Relaxed point defects in CdSe2Mg2Te (P3m1)

Each is one defect in a periodic cell, named by the atoms that it adds and removes. Nearby atoms may have rearranged, and its site needn't be the most stable one. Unless it was free, the lattice is the bulk crystal's, which may come from another functional.

Mg in place of one Te atom (Cd9Mg19Se18Te8, charge +3, atomic moments summing to 0.3 μB), relaxed in r2SCAN+rVV10:
54
Lattice="-13.0086 0 0 -6.5043 -11.2658 0 -6.5043 3.7553 10.6474" pbc="T T T"
Cd -12.829 -7.589 0.024
Cd -8.855 -7.581 0.026
Cd -10.843 -3.65 0.016
Cd -10.839 -10.964 0.119
Cd -17.344 -7.676 0.072
Cd -15.152 -3.761 0.091
Cd -6.532 -3.764 0.092
Cd -12.977 -0.009 0.115
Cd -8.705 -0.012 0.115
Se -12.972 -7.487 2.627
Se -8.709 -7.486 2.628
Se -17.344 -7.524 2.68
Se -15.197 -3.751 2.676
Se -6.484 -3.753 2.676
Se -10.841 -3.715 2.664
Se -12.995 0.019 2.738
Se -8.686 0.019 2.738
Se -4.336 -0.009 2.675
Mg -19.567 -8.712 3.335
Mg -15.123 -8.713 3.337
Mg -10.84 -1.252 3.346
Mg -10.841 -8.755 3.43
Mg -17.344 -5.023 3.398
Mg -12.996 -4.993 3.361
Mg -8.687 -4.992 3.363
Mg -15.17 -1.248 3.385
Mg -6.511 -1.249 3.384
Se -19.572 -8.702 5.926
Se -15.12 -8.702 5.928
Se -12.997 -5.008 5.938
Se -8.685 -5.007 5.94
Se -15.195 -1.232 5.949
Se -6.487 -1.233 5.949
Se -10.841 -8.767 5.988
Se -17.345 -4.991 5.963
Se -10.841 -1.169 6.139
Mg -10.842 1.439 6.107
Mg -13.124 -2.552 6.639
Mg -8.557 -2.552 6.641
Mg -10.842 -6.267 6.683
Mg -19.508 -6.206 6.659
Mg -15.183 -6.206 6.661
Mg -17.345 -2.499 6.66
Mg -15.193 1.25 6.689
Mg -6.489 1.249 6.688
Mg -10.841 -0.966 8.769
Te -17.348 -2.392 9.449
Te -23.848 -6.341 9.474
Te -19.557 -6.318 9.466
Te -15.133 -6.311 9.467
Te -21.676 -2.551 9.489
Te -13.014 -2.553 9.487
Te -19.607 1.279 9.493
Te -15.086 1.276 9.493

Mg in place of one Te atom (Cd9Mg19Se18Te8, charge -1, atomic moments summing to 0.4 μB), loosely relaxed in r2SCAN+rVV10:
54
Lattice="-13.0086 0 0 -6.5043 -11.2658 0 -6.5043 3.7553 10.6474" pbc="T T T"
Cd -5.631 -3.134 0.072
Cd -5.03 -0.415 0.507
Se -17.326 -7.553 2.617
Se -12.951 -7.465 2.614
Se -8.674 -7.52 2.557
Se -15.191 -3.779 2.645
Se -10.828 -3.784 2.565
Se -13.018 -0.045 2.606
Se -8.641 -0.034 2.565
Se -6.466 -3.792 2.675
Se -4.323 0.079 3.02
Mg -19.532 -8.783 3.281
Mg -15.111 -8.777 3.25
Mg -8.644 -5.019 3.311
Mg -10.821 -1.29 3.287
Mg -17.337 -5.045 3.398
Mg -13.015 -4.97 3.389
Mg -15.16 -1.294 3.427
Mg -6.503 -1.314 3.437
Mg -10.814 -8.675 3.478
Se -19.56 -8.785 5.839
Se -15.095 -8.765 5.813
Se -8.706 -5.05 5.905
Se -10.849 -1.321 5.863
Se -17.342 -5.068 5.973
Se -13.032 -4.995 5.998
Se -15.15 -1.286 6.001
Se -6.543 -1.294 6.01
Se -10.844 -8.741 6.065
Mg -10.848 1.207 6.505
Mg -17.347 -2.542 6.644
Mg -19.536 -6.307 6.658
Mg -15.177 -6.314 6.747
Mg -10.866 -6.24 6.741
Mg -8.707 -2.557 6.69
Mg -15.169 1.234 6.734
Mg -6.515 1.221 6.74
Mg -12.988 -2.501 6.83
Mg -10.09 2.135 9.039
Te -19.565 -6.209 9.439
Te -17.272 -2.491 9.418
Te -24.027 -6.338 9.515
Te -21.704 -2.605 9.465
Te -14.881 1.168 9.507
Te -15.503 -6.473 9.569
Te -12.949 -2.196 9.612
Te -19.741 1.033 9.556
Cd -15.064 -3.777 10.528
Cd -17.242 0.067 10.535
Cd -15.245 3.709 10.522
Cd -10.937 -3.797 10.603
Cd -19.436 -3.706 10.618
Cd -9.28 -0.12 10.606
Cd -6.697 3.602 10.599

Mg in place of one Te atom (Cd9Mg19Se18Te8, charge -3, atomic moments summing to 0.4 μB), relaxed in r2SCAN+rVV10:
54
Lattice="-13.0086 0 0 -6.5043 -11.2658 0 -6.5043 3.7553 10.6474" pbc="T T T"
Cd -2.75 -3.999 0.106
Cd -1.373 -0.559 0.397
Cd -3.916 -1.489 0.992
Se -8.721 -7.541 2.535
Se -10.788 -3.711 2.507
Se -17.35 -7.522 2.562
Se -12.957 -7.545 2.63
Se -6.56 -3.784 2.573
Se -8.645 -0.004 2.557
Se -12.943 0.028 2.71
Se -15.11 -3.887 2.835
Se -4.454 -0.092 3.244
Mg -15.195 -8.786 3.293
Mg -19.522 -8.74 3.301
Mg -17.438 -4.99 3.276
Mg -12.868 -5.016 3.328
Mg -8.653 -5.009 3.319
Mg -10.797 -1.23 3.347
Mg -10.83 -8.805 3.45
Mg -15.086 -1.276 3.435
Mg -6.64 -1.405 3.481
Se -19.601 -8.693 5.856
Se -15.195 -8.735 5.869
Se -17.408 -5.006 5.867
Se -12.846 -4.979 5.888
Se -8.79 -5.044 5.925
Se -10.817 -1.241 5.935
Se -10.862 -8.782 6.046
Se -15.111 -1.298 6.037
Se -6.627 -1.325 6.066
Mg -15.107 -6.155 6.393
Mg -19.603 -6.206 6.645
Mg -17.36 -2.5 6.625
Mg -6.569 1.223 6.74
Mg -8.755 -2.577 6.8
Mg -12.944 -2.525 6.823
Mg -15.167 1.239 6.781
Mg -10.941 1.288 6.788
Mg -10.855 -6.32 6.938
Te -15.056 -6.022 9.112
Mg -17.158 -7.817 9.162
Te -19.448 -6.29 9.417
Te -17.312 -2.377 9.42
Te -19.811 1.037 9.5
Te -14.776 1.129 9.529
Te -21.697 -2.761 9.564
Te -12.822 -2.196 9.57
Cd -11.609 0.725 9.552
Te -24.188 -6.673 9.671
Cd -10.982 -4.065 10.499
Cd -15.05 -3.58 10.496
Cd -17.29 0.249 10.455
Cd -15.215 3.696 10.476
Cd -19.35 -3.793 10.618

Cd in place of one Se atom (Cd10Mg18Se17Te9, charge -2), loosely relaxed in r2SCAN+rVV10:
54
Lattice="-13.0086 0 0 -6.5043 -11.2658 0 -6.5043 3.7553 10.6474" pbc="T T T"
Cd -12.92 -7.537 0.112
Cd -7.049 -10.906 0.89
Se -17.193 -7.302 2.539
Se -15.122 -3.846 2.502
Se -8.706 -7.5 2.583
Se -10.803 -4.003 2.556
Se -6.499 -3.754 2.586
Se -8.703 -0.17 2.649
Se -4.24 -0.094 2.587
Se -13.005 -7.656 2.727
Mg -14.827 -1.365 3.117
Mg -15.274 -8.894 3.323
Mg -19.378 -8.437 3.31
Mg -13.012 -5.119 3.341
Mg -17.295 -4.892 3.332
Mg -6.443 -1.245 3.329
Mg -10.793 -8.862 3.375
Mg -8.63 -5.071 3.362
Cd -12.463 0.203 3.391
Mg -10.692 -1.715 3.694
Se -15.105 -1.174 5.803
Se -15.258 -8.818 5.886
Se -13.035 -5.038 5.92
Se -17.355 -4.934 5.918
Se -6.421 -1.21 5.927
Se -10.887 -8.75 5.958
Se -19.646 -8.539 5.98
Se -8.681 -5.022 5.957
Mg -11.054 1.12 6.061
Se -10.618 -1.49 6.242
Mg -15.231 -6.301 6.63
Mg -12.98 -2.497 6.566
Mg -17.238 -2.42 6.647
Mg -15.196 1.311 6.669
Mg -10.868 -6.258 6.832
Mg -19.514 -6.144 6.812
Mg -8.427 -2.596 6.832
Mg -6.563 1.28 6.792
Te -10.889 1.243 9.17
Te -15.284 -6.251 9.391
Te -13.029 -2.502 9.396
Te -17.378 -2.444 9.434
Te -15.205 1.217 9.455
Te -24.16 -6.348 9.634
Te -19.641 -6.262 9.581
Te -21.563 -2.511 9.569
Te -19.574 1.617 9.564
Cd -10.822 -3.779 10.525
Cd -8.683 0.113 10.458
Cd -15.199 -3.755 10.571
Cd -12.942 0.019 10.557
Cd -17.517 0.099 10.553
Cd -15.391 3.727 10.632
Cd -10.899 3.65 10.561

Cd in place of one Se atom (Cd10Mg18Se17Te9, charge -4), loosely relaxed in r2SCAN+rVV10:
54
Lattice="-13.0086 0 0 -6.5043 -11.2658 0 -6.5043 3.7553 10.6474" pbc="T T T"
Cd -13.003 -7.501 0.277
Cd -13.009 -0.028 1.15
Se -17.348 -7.442 2.55
Se -8.665 -7.44 2.546
Se -6.502 -3.762 2.535
Se -8.599 -0.047 2.54
Se -4.405 -0.045 2.537
Se -15.237 -3.791 2.56
Se -10.774 -3.792 2.559
Se -13.007 -7.51 2.856
Mg -15.258 -8.814 3.339
Mg -10.756 -8.814 3.337
Mg -17.356 -5.003 3.328
Mg -8.656 -5.004 3.331
Mg -6.501 -1.278 3.338
Mg -13.006 -4.911 3.352
Mg -19.514 -8.639 3.535
Mg -15.269 -1.299 3.498
Mg -10.741 -1.302 3.501
Cd -13.004 0.01 3.863
Se -15.223 -8.794 5.906
Se -10.789 -8.794 5.905
Se -17.345 -5.001 5.938
Se -13.006 -4.957 5.921
Se -8.668 -5.003 5.941
Mg -13.005 -2.236 5.943
Se -6.5 -1.25 5.948
Mg -14.922 1.107 5.9
Mg -11.089 1.105 5.901
Se -15.486 -1.445 6.14
Se -10.521 -1.448 6.141
Se -19.509 -8.391 6.178
Mg -15.166 -6.272 6.744
Mg -10.849 -6.274 6.748
Mg -6.501 1.279 6.746
Mg -19.51 -6.038 6.882
Mg -17.522 -2.604 6.889
Mg -8.486 -2.605 6.891
Te -13.003 -2.465 9.173
Te -15.147 1.221 9.185
Te -10.855 1.218 9.185
Te -24.02 -6.368 9.542
Te -15.009 -6.362 9.536
Te -19.507 1.488 9.546
Te -19.512 -6.174 9.637
Te -21.622 -2.526 9.645
Te -17.397 -2.524 9.642
Cd -15.049 -3.781 10.501
Cd -10.959 -3.785 10.504
Cd -13.002 -0.004 10.463
Cd -17.309 0.128 10.522
Cd -8.692 0.126 10.523
Cd -15.25 3.648 10.496
Cd -10.765 3.647 10.494

Cd in place of one Se atom (Cd10Mg18Se17Te9, charge +1, atomic moments summing to 0.3 μB), relaxed in r2SCAN+rVV10:
54
Lattice="-13.0086 0 0 -6.5043 -11.2658 0 -6.5043 3.7553 10.6474" pbc="T T T"
Cd -17.342 -7.505 0.008
Cd -8.668 -7.502 0.013
Cd -15.062 -3.807 0.015
Cd -10.968 -3.809 0.024
Cd -6.508 -3.813 0
Cd -19.513 -11.163 0.148
Se -13.004 -7.532 2.54
Se -17.309 -7.474 2.645
Se -6.502 -3.751 2.636
Se -15.134 -3.714 2.629
Se -10.881 -3.716 2.637
Se -8.655 0.006 2.575
Se -4.349 0.006 2.572
Se -8.698 -7.476 2.65
Se -13.006 0.192 2.799
Mg -15.156 -8.766 3.309
Mg -10.853 -8.768 3.311
Mg -17.3 -4.966 3.32
Mg -13.009 -5.035 3.343
Mg -8.712 -4.967 3.321
Mg -15.164 -1.197 3.308
Mg -10.849 -1.198 3.308
Mg -6.502 -1.242 3.34
Mg -19.505 -8.516 3.568
Se -15.149 -8.753 5.902
Se -10.861 -8.758 5.904
Se -17.272 -4.974 5.887
Se -13.005 -5.04 5.915
Se -8.736 -4.978 5.887
Se -15.196 -1.349 5.882
Se -10.817 -1.347 5.883
Se -6.502 -1.221 5.924
Mg -19.506 -6.189 6.237
Mg -15.16 -6.25 6.696
Mg -10.85 -6.253 6.694
Mg -17.379 -2.523 6.655
Mg -13.007 -2.547 6.663
Mg -8.633 -2.525 6.654
Mg -6.502 1.268 6.704
Mg -15.521 0.985 6.777
Mg -10.492 0.992 6.766
Cd -13.014 2.332 7.412
Te -19.517 -6.316 9.165
Te -21.679 -2.513 9.435
Te -17.342 -2.511 9.436
Te -13.006 -2.522 9.441
Te -23.865 -6.248 9.478
Te -15.162 -6.245 9.481
Te -15.232 1.217 9.517
Te -10.8 1.222 9.504
Te -19.517 1.374 9.502
Cd -19.509 -3.81 10.539
Cd -21.655 -7.459 10.58
Cd -17.375 -7.456 10.577

Cd in place of one Se atom (Cd10Mg18Se17Te9, charge -1, atomic moments summing to 0.3 μB), relaxed in r2SCAN+rVV10:
54
Lattice="-13.0086 0 0 -6.5043 -11.2658 0 -6.5043 3.7553 10.6474" pbc="T T T"
Cd -12.929 -7.466 0.038
Cd -0.906 -0.481 0.482
Se -17.248 -7.397 2.596
Se -8.665 -7.449 2.615
Se -15.132 -3.861 2.592
Se -10.789 -3.798 2.61
Se -6.511 -3.766 2.616
Se -8.576 -0.018 2.611
Se -4.384 0.058 2.624
Se -12.962 -7.516 2.673
Cd -12.677 0.212 2.855
Mg -15.181 -1.299 2.974
Mg -15.17 -8.777 3.327
Mg -17.322 -4.954 3.331
Mg -6.463 -1.267 3.337
Mg -10.788 -8.727 3.397
Mg -12.946 -5.019 3.386
Mg -8.674 -5.01 3.41
Mg -19.425 -8.444 3.502
Mg -10.589 -1.375 3.549
Se -15.05 -1.182 5.675
Se -15.158 -8.752 5.897
Se -17.351 -4.926 5.903
Se -6.439 -1.271 5.91
Se -10.806 -8.733 5.968
Se -12.976 -4.997 5.96
Se -8.718 -5.026 6.009
Se -19.46 -8.61 6.079
Se -10.695 -1.283 6.116
Mg -15.195 -6.228 6.602
Mg -12.966 -2.467 6.62
Mg -17.208 -2.414 6.605
Mg -6.483 1.244 6.624
Mg -15.111 1.277 6.606
Mg -10.814 1.273 6.675
Mg -19.499 -6.13 6.79
Mg -8.548 -2.545 6.79
Mg -10.884 -6.278 6.942
Te -15.291 -6.238 9.347
Te -17.298 -2.48 9.417
Te -12.983 -2.503 9.419
Te -19.524 1.207 9.369
Te -15.136 1.241 9.403
Te -19.686 -6.217 9.544
Te -21.715 -2.637 9.541
Te -10.802 1.288 9.493
Te -24.318 -6.55 9.748
Cd -17.452 -7.436 10.615
Cd -23.919 -3.974 10.594
Cd -15.134 -3.789 10.607
Cd -21.651 -0.087 10.578
Cd -17.338 0.041 10.597
Cd -12.976 -0.014 10.608
Cd -15.401 3.739 10.61

Cd in place of one Se atom (Cd10Mg18Se17Te9, charge -3, atomic moments summing to 0.3 μB), loosely relaxed in r2SCAN+rVV10:
54
Lattice="-13.0086 0 0 -6.5043 -11.2658 0 -6.5043 3.7553 10.6474" pbc="T T T"
Cd -12.989 -7.505 0.202
Cd -13.181 0.322 0.938
Se -17.286 -7.401 2.534
Se -15.203 -3.817 2.534
Se -8.672 -7.515 2.563
Se -10.766 -3.912 2.571
Se -6.492 -3.764 2.567
Se -8.566 -0.086 2.585
Se -4.289 -0.057 2.565
Se -13.004 -7.551 2.798
Mg -15.247 -8.84 3.327
Mg -8.621 -5.075 3.333
Mg -17.333 -4.978 3.33
Mg -6.422 -1.264 3.345
Mg -10.786 -8.828 3.361
Mg -19.432 -8.657 3.383
Mg -13.013 -4.971 3.351
Mg -15.078 -1.344 3.366
Mg -10.587 -1.516 3.567
Cd -12.756 -0.041 3.595
Mg -11.139 1.089 5.745
Se -15.286 -8.816 5.889
Se -10.895 -8.756 5.939
Se -17.36 -4.976 5.925
Se -13.04 -4.988 5.919
Se -8.662 -5.005 5.929
Se -6.468 -1.228 5.948
Se -15.343 -1.269 6.02
Se -19.658 -8.492 6.052
Se -10.57 -1.471 6.167
Mg -12.993 -2.37 6.326
Mg -15.186 1.274 6.591
Mg -15.213 -6.302 6.672
Mg -10.853 -6.236 6.738
Mg -19.52 -6.119 6.83
Mg -17.396 -2.52 6.794
Mg -6.586 1.28 6.787
Mg -8.461 -2.604 6.859
Te -10.885 1.238 9.157
Te -13.029 -2.489 9.271
Te -15.121 -6.315 9.444
Te -15.177 1.213 9.415
Te -24.015 -6.337 9.511
Te -19.526 -6.204 9.597
Te -21.598 -2.486 9.605
Te -17.396 -2.488 9.557
Te -19.539 1.581 9.567
Cd -15.135 -3.791 10.538
Cd -10.886 -3.779 10.504
Cd -12.918 -0.01 10.531
Cd -8.706 0.16 10.494
Cd -10.797 3.631 10.528
Cd -21.775 -7.534 10.562
Cd -17.458 0.107 10.56

Cd in place of one Te atom (Cd10Mg18Se18Te8, charge +4), loosely relaxed in r2SCAN+rVV10:
54
Lattice="-13.0086 0 0 -6.5043 -11.2658 0 -6.5043 3.7553 10.6474" pbc="T T T"
Cd -15.163 -11.214 0.143
Cd -10.84 -10.802 0.118
Cd -17.364 -7.77 0.106
Cd -8.972 -7.555 0.1
Cd -12.69 -7.544 0.103
Cd -13.037 0.028 0.148
Cd -14.706 -4.065 0.228
Cd -6.968 -4.008 0.257
Se -10.838 -3.704 2.603
Se -4.337 -0.002 2.643
Se -17.348 -7.547 2.692
Se -12.951 -7.459 2.672
Se -8.727 -7.465 2.67
Se -15.179 -3.788 2.715
Se -6.507 -3.777 2.744
Se -8.67 0.045 2.748
Se -13.014 0.036 2.752
Mg -10.84 -1.238 3.219
Mg -15.181 -1.253 3.348
Mg -19.587 -8.698 3.356
Mg -15.104 -8.69 3.352
Mg -17.345 -5.058 3.397
Mg -12.955 -4.973 3.427
Mg -8.731 -4.982 3.429
Mg -6.504 -1.237 3.361
Mg -10.841 -8.771 3.469
Se -19.567 -8.694 5.942
Se -15.121 -8.684 5.939
Se -15.217 -1.23 5.914
Se -6.471 -1.224 5.926
Se -10.841 -8.773 6.012
Se -17.347 -4.987 5.954
Se -12.98 -4.991 5.982
Se -8.707 -5.007 5.982
Se -10.839 -1.171 6.005
Mg -10.837 1.439 5.995
Mg -19.508 -6.193 6.644
Mg -15.184 -6.185 6.645
Mg -17.348 -2.506 6.642
Mg -13.146 -2.521 6.575
Mg -8.537 -2.536 6.563
Mg -10.848 -6.279 6.704
Mg -15.187 1.24 6.651
Mg -6.497 1.247 6.658
Cd -10.82 -1.204 8.665
Te -17.334 -2.286 9.431
Te -23.862 -6.407 9.488
Te -19.573 -6.204 9.458
Te -15.117 -6.214 9.456
Te -21.649 -2.661 9.464
Te -13.039 -2.597 9.478
Te -19.659 1.344 9.46
Te -15.03 1.361 9.458
Cd -17.337 0.246 10.596

Cd in place of one Te atom (Cd10Mg18Se18Te8, charge -2), relaxed in r2SCAN+rVV10:
54
Lattice="-13.0086 0 0 -6.5043 -11.2658 0 -6.5043 3.7553 10.6474" pbc="T T T"
Cd -3.827 -0.491 0.221
Cd -5.74 -4.195 0.274
Cd -3.105 -3.231 0.497
Se -13.009 -7.523 2.505
Se -10.851 -3.794 2.499
Se -17.375 -7.524 2.561
Se -8.77 -7.483 2.596
Se -13.032 -0.006 2.56
Se -8.686 -0.022 2.591
Se -15.17 -3.766 2.929
Se -6.606 -3.78 2.851
Se -4.4 0.068 2.86
Mg -15.164 -8.756 3.243
Mg -19.587 -8.744 3.212
Mg -10.862 -1.312 3.239
Mg -12.974 -5.054 3.296
Mg -17.397 -5.029 3.384
Mg -6.552 -1.254 3.444
Mg -15.212 -1.21 3.398
Mg -10.903 -8.724 3.461
Mg -8.753 -5.008 3.455
Se -15.139 -8.764 5.805
Se -19.619 -8.711 5.764
Se -10.839 -1.33 5.796
Se -12.941 -5.065 5.886
Se -17.351 -5.061 5.97
Se -6.532 -1.254 6.013
Se -15.153 -1.229 5.98
Se -10.843 -8.77 6.061
Se -8.68 -5.018 6.056
Mg -10.899 1.256 6.343
Mg -15.145 -6.282 6.637
Mg -17.332 -2.526 6.631
Mg -12.994 -2.543 6.627
Mg -19.503 -6.302 6.791
Mg -10.827 -6.28 6.791
Mg -8.7 -2.494 6.82
Mg -6.535 1.248 6.799
Mg -15.135 1.252 6.81
Cd -11.136 1.32 8.965
Te -15.116 -6.252 9.4
Te -13.063 -2.681 9.39
Te -17.432 -2.493 9.393
Te -19.178 -6.469 9.575
Te -23.658 -6.39 9.551
Te -21.732 -2.198 9.592
Te -14.79 0.982 9.59
Te -19.791 1.115 9.568
Cd -19.659 -3.851 10.427
Cd -17.331 0.102 10.427
Cd -10.768 -3.789 10.509
Cd -6.455 3.674 10.514
Cd -15.312 -3.774 10.587
Cd -14.929 3.552 10.577

Cd in place of one Te atom (Cd10Mg18Se18Te8, charge -4), relaxed in r2SCAN+rVV10:
54
Lattice="-13.0086 0 0 -6.5043 -11.2658 0 -6.5043 3.7553 10.6474" pbc="T T T"
Cd -2.878 -3.346 0.53
Cd -5.879 -3.257 0.616
Cd -4.444 -0.746 0.604
Se -8.717 -7.51 2.434
Se -12.968 -7.502 2.477
Se -10.83 -3.81 2.465
Se -12.983 -0.029 2.543
Se -8.658 -0.034 2.538
Se -17.32 -7.561 2.556
Se -15.082 -3.847 3.065
Mg -15.113 -8.778 3.217
Mg -19.571 -8.748 3.175
Se -6.566 -3.977 3.199
Mg -6.446 -1.356 3.16
Mg -10.819 -1.319 3.228
Se -4.25 0.097 3.186
Mg -10.826 -8.657 3.377
Mg -17.308 -5.109 3.43
Mg -12.899 -5.073 3.431
Mg -8.786 -5.117 3.425
Mg -15.103 -1.276 3.409
Se -19.61 -8.705 5.725
Se -15.13 -8.726 5.768
Se -10.849 -1.305 5.785
Se -6.553 -1.246 5.863
Se -10.886 -8.649 5.976
Se -17.313 -5.069 6.023
Se -12.962 -5.004 6.038
Se -8.787 -5.021 6.027
Se -15.116 -1.247 6.005
Mg -10.886 1.276 6.427
Mg -17.366 -2.498 6.589
Mg -15.226 1.292 6.639
Mg -19.559 -6.24 6.692
Mg -8.683 -2.477 6.74
Mg -6.518 1.241 6.657
Mg -15.143 -6.284 6.804
Mg -12.971 -2.479 6.841
Mg -10.875 -6.241 6.886
Cd -10.792 1.357 9.05
Te -19.352 -6.389 9.448
Te -17.319 -2.552 9.358
Te -19.697 1.109 9.412
Te -15.002 1.174 9.371
Te -21.665 -2.194 9.509
Te -15.413 -6.449 9.551
Te -23.879 -6.209 9.629
Te -12.974 -2.119 9.601
Cd -14.993 -3.849 10.276
Cd -19.602 -3.814 10.357
Cd -17.319 0.049 10.352
Cd -10.821 -3.565 10.508
Cd -6.616 3.637 10.48
Cd -15.091 3.681 10.485

Cd in place of one Te atom (Cd10Mg18Se18Te8, charge +1, atomic moments summing to 0.4 μB), relaxed in r2SCAN+rVV10:
54
Lattice="-13.0086 0 0 -6.5043 -11.2658 0 -6.5043 3.7553 10.6474" pbc="T T T"
Cd -17.343 -7.524 0.002
Cd -12.995 -0.005 0.022
Cd -8.687 -0.006 0.022
Cd -4.337 -0.033 0.146
Cd -15.269 -3.72 0.155
Cd -6.415 -3.721 0.156
Se -17.343 -7.523 2.638
Se -12.986 -7.512 2.594
Se -8.691 -7.512 2.594
Se -10.839 -3.777 2.596
Se -13.003 -0.006 2.651
Se -8.674 -0.006 2.651
Se -4.335 -0.025 2.74
Se -15.179 -3.767 2.754
Se -6.499 -3.768 2.755
Mg -19.539 -8.75 3.311
Mg -15.147 -8.75 3.312
Mg -10.839 -1.289 3.326
Mg -10.839 -8.75 3.387
Mg -17.343 -5.048 3.423
Mg -12.979 -5.031 3.387
Mg -8.7 -5.031 3.388
Mg -15.148 -1.252 3.417
Mg -6.53 -1.253 3.418
Se -19.552 -8.738 5.878
Se -15.135 -8.738 5.879
Se -10.839 -1.286 5.896
Se -10.839 -8.77 5.968
Se -17.344 -5.022 5.984
Se -13.001 -5.01 5.97
Se -8.679 -5.009 5.97
Se -15.166 -1.248 5.978
Se -6.513 -1.248 5.979
Mg -10.839 1.267 6.355
Mg -19.515 -6.265 6.675
Mg -15.173 -6.265 6.678
Mg -10.84 -6.267 6.698
Mg -17.344 -2.505 6.659
Mg -13.001 -2.499 6.685
Mg -8.678 -2.499 6.686
Mg -15.167 1.252 6.681
Mg -6.512 1.251 6.683
Cd -10.841 1.247 9.19
Te -17.345 -2.499 9.435
Te -23.849 -6.265 9.482
Te -19.467 -6.343 9.487
Te -15.225 -6.341 9.489
Te -21.716 -2.414 9.495
Te -12.971 -2.414 9.494
Te -19.624 1.234 9.501
Te -15.065 1.236 9.5
Cd -19.511 -3.765 10.595
Cd -15.177 -3.761 10.595
Cd -17.344 0.008 10.593

Cd in place of one Te atom (Cd10Mg18Se18Te8, charge -3, atomic moments summing to 0.4 μB), loosely relaxed in r2SCAN+rVV10:
54
Lattice="-13.0086 0 0 -6.5043 -11.2658 0 -6.5043 3.7553 10.6474" pbc="T T T"
Cd -3.07 -4.022 0.282
Cd -5.015 -0.507 0.415
Cd -5.76 -3.187 0.509
Se -8.668 -7.505 2.476
Se -10.821 -3.777 2.504
Se -17.288 -7.514 2.563
Se -12.901 -7.464 2.586
Se -12.966 -0.001 2.574
Se -8.654 0.014 2.566
Se -15.069 -3.755 2.839
Se -6.516 -3.861 3.02
Se -4.186 0.104 2.952
Mg -19.518 -8.733 3.22
Mg -15.088 -8.738 3.233
Mg -6.422 -1.251 3.234
Mg -8.725 -5.07 3.33
Mg -10.807 -1.287 3.259
Mg -17.265 -5.031 3.401
Mg -10.752 -8.687 3.46
Mg -12.926 -4.989 3.457
Mg -15.068 -1.239 3.468
Se -19.547 -8.735 5.775
Se -15.059 -8.695 5.78
Se -10.834 -1.325 5.82
Se -8.758 -5.051 5.922
Se -6.51 -1.223 5.882
Se -17.302 -5.045 5.987
Se -15.12 -1.255 6.036
Se -10.845 -8.733 6.059
Se -13.006 -4.999 6.062
Mg -10.78 1.262 6.398
Mg -19.532 -6.253 6.61
Mg -17.356 -2.5 6.621
Mg -8.654 -2.519 6.618
Mg -15.147 1.271 6.733
Mg -10.871 -6.257 6.813
Mg -6.531 1.24 6.778
Mg -15.173 -6.297 6.853
Mg -12.961 -2.486 6.863
Cd -10.585 1.579 9.019
Te -19.565 -6.212 9.378
Te -21.633 -2.514 9.394
Te -17.245 -2.484 9.391
Te -14.936 1.168 9.497
Te -15.567 -6.501 9.617
Te -24.032 -6.329 9.569
Te -12.948 -2.162 9.627
Te -19.851 1.01 9.552
Cd -14.994 -3.891 10.365
Cd -17.345 0.115 10.425
Cd -21.713 -7.552 10.52
Cd -10.86 -3.719 10.512
Cd -19.418 -3.719 10.563
Cd -6.755 3.576 10.553
